Relaxed surfaces of GeHgCa2 (Fm-3m)

Miller indices refer to the conventional cell with roughly a = 7.3 Å. A slab's termination, or an adsorbate's site, needn't be the most stable one. Unless it was free, the lattice is the bulk crystal's, which may come from another functional.

A (111) slab (16 Ca, 8 Ge and 8 Hg atoms), relaxed in r2SCAN:
32
Lattice="5.223 0 0 0 9.0465 0 0 0 32.0783" pbc="T T F"
Hg 0 3.028 7.513
Ca 2.612 1.486 8.591
Ca 0 6.052 8.618
Ge 2.612 4.547 9.582
Ge 0 9.028 9.57
Ca 0 3.015 10.726
Ca 2.612 7.543 10.68
Hg 2.612 1.503 11.766
Hg 0 6.038 11.773
Ca 2.612 4.528 12.846
Ca 0 9.044 12.838
Ge 0 3.011 13.91
Ge 2.612 7.545 13.905
Ca 2.612 1.51 14.971
Ca 0 6.029 14.976
Hg 0 0.001 16.034
Hg 2.612 4.522 16.044
Ca 0 3.013 17.107
Ca 2.612 7.54 17.103
Ge 2.612 1.512 18.168
Ge 0 6.024 18.174
Ca 2.612 4.526 19.24
Ca 0 9.042 19.232
Hg 0 3.02 20.313
Hg 2.612 7.532 20.305
Ca 2.612 1.509 21.353
Ca 0 6.027 21.398
Ge 2.612 4.541 22.508
Ge 0 9.022 22.496
Ca 0 3.037 23.487
Ca 2.612 7.518 23.461
Hg 2.612 1.495 24.565

A (111) slab (8 Ca, 4 Ge and 4 Hg atoms), relaxed in r2SCAN with the first 8 atoms held:
16
Lattice="5.223 0 0 -2.6115 4.5233 0 0 0 31.0121" pbc="T T F"
Hg 2.612 1.508 11.775
Ca 0 0 12.841
Ge 0 3.016 13.907
Ca 2.612 1.508 14.973
Hg 0 0 16.039
Ca 0 3.016 17.105
Ge 2.612 1.508 18.171
Ca 0 0 19.238
Hg 0 3.016 7.495
Ca 2.612 1.508 8.566
Ge 0 0 9.61
Ca 0 3.016 10.714
Hg 0 3.016 20.288
Ca 2.612 1.508 21.394
Ge 0 0 22.522
Ca 0 3.016 23.407

A (110) slab (12 Ca, 6 Ge and 6 Hg atoms), relaxed in r2SCAN:
24
Lattice="5.223 0 0 0 7.3864 0 0 0 28.0775" pbc="T T F"
Ca 2.612 1.763 7.476
Hg 0 3.693 7.493
Ca 2.612 5.623 7.476
Ge 0 0 7.678
Ge 2.612 3.693 9.974
Hg 2.612 0 10.051
Ca 0 1.848 10.171
Ca 0 5.538 10.171
Ca 2.612 1.848 12.677
Ca 2.612 5.538 12.677
Ge 0 0 12.827
Hg 0 3.693 12.821
Hg 2.612 0 15.257
Ge 2.612 3.693 15.251
Ca 0 1.845 15.401
Ca 0 5.542 15.401
Ca 2.612 1.845 17.906
Ca 2.612 5.541 17.906
Hg 0 3.693 18.026
Ge 0 0 18.104
Ge 2.612 3.693 20.399
Hg 2.612 0 20.584
Ca 0 1.93 20.602
Ca 0 5.457 20.602

A (331) slab (28 Ca, 14 Ge and 14 Hg atoms), relaxed in r2SCAN:
56
Lattice="10.446 0 0 2.6115 11.3833 0 0 0 26.882" pbc="T T F"
Hg 5.222 3.476 7.544
Ca 2.511 1.954 8.023
Ca 7.934 1.956 8.026
Ge 5.222 0.249 8.408
Ge 10.445 0.189 8.448
Ca 5.234 9.835 8.676
Ca 10.433 9.835 8.672
Hg 7.842 7.85 9.132
Hg 2.601 7.857 9.104
Ca 5.218 5.904 9.544
Ca 10.45 5.882 9.594
Ge 2.584 4.182 10.157
Ge 7.86 4.196 10.151
Ca 5.224 2.428 10.592
Ca 10.443 2.421 10.592
Hg 2.611 0.698 10.872
Hg 7.83 0.688 10.872
Ca 2.612 10.234 11.288
Ca 7.832 10.243 11.287
Ge 5.222 8.341 11.542
Ge 10.446 8.345 11.539
Ca 2.609 6.584 12.146
Ca 7.836 6.586 12.157
Hg 5.222 4.823 12.613
Hg 10.446 4.799 12.63
Ca 2.614 2.993 13.133
Ca 7.832 2.994 13.13
Ge 5.223 1.198 13.44
Ge 10.446 1.199 13.442
Ca 5.221 10.786 13.749
Ca 10.448 10.786 13.752
Hg 2.613 8.957 14.269
Hg 7.835 8.981 14.252
Ca 5.225 7.196 14.736
Ca 10.445 7.193 14.725
Ge 2.612 5.439 15.339
Ge 7.835 5.435 15.343
Ca 5.222 3.546 15.594
Ca 10.449 3.537 15.595
Hg 2.612 1.698 16.01
Hg 7.839 1.708 16.01
Ca 2.611 11.352 16.29
Ca 7.838 11.359 16.29
Ge 5.25 9.598 16.725
Ge 10.421 9.584 16.731
Ca 2.617 7.876 17.337
Ca 7.831 7.898 17.288
Hg 10.438 5.93 17.75
Hg 5.233 5.922 17.778
Ca 2.6 3.944 18.206
Ca 7.847 3.945 18.21
Ge 5.224 2.208 18.434
Ge 10.447 2.148 18.474
Ca 2.712 0.442 18.859
Ca 7.735 0.441 18.856
Hg 2.612 10.303 19.338

A (211) slab (14 Ca, 7 Ge and 7 Hg atoms), relaxed in r2SCAN:
28
Lattice="5.223 0 0 0 12.7937 0 0 0 24.0665" pbc="T T F"
Ca 2.612 1.089 7.535
Ca 2.612 7.349 7.536
Hg 2.612 10.651 7.532
Ge 2.612 4.212 7.801
Hg 0 6.007 7.853
Ge 0 12.775 8.925
Ca 0 3.151 9.029
Ca 0 9.601 9.027
Ge 2.612 8.595 10.404
Hg 2.612 2.292 10.47
Ca 2.612 5.437 10.574
Ca 2.612 11.826 10.582
Ge 0 4.265 12.033
Ca 0 7.443 11.973
Hg 0 10.661 12.033
Ca 0 1.086 12.093
Ca 2.612 3.092 13.492
Ca 2.612 9.497 13.484
Hg 2.612 6.237 13.597
Ge 2.612 12.728 13.662
Ca 0 5.378 15.037
Ca 0 11.722 15.039
Ge 0 8.548 15.141
Hg 0 2.522 16.213
Ge 2.612 4.317 16.265
Ca 2.612 1.18 16.53
Ca 2.612 7.44 16.531
Hg 2.612 10.672 16.534
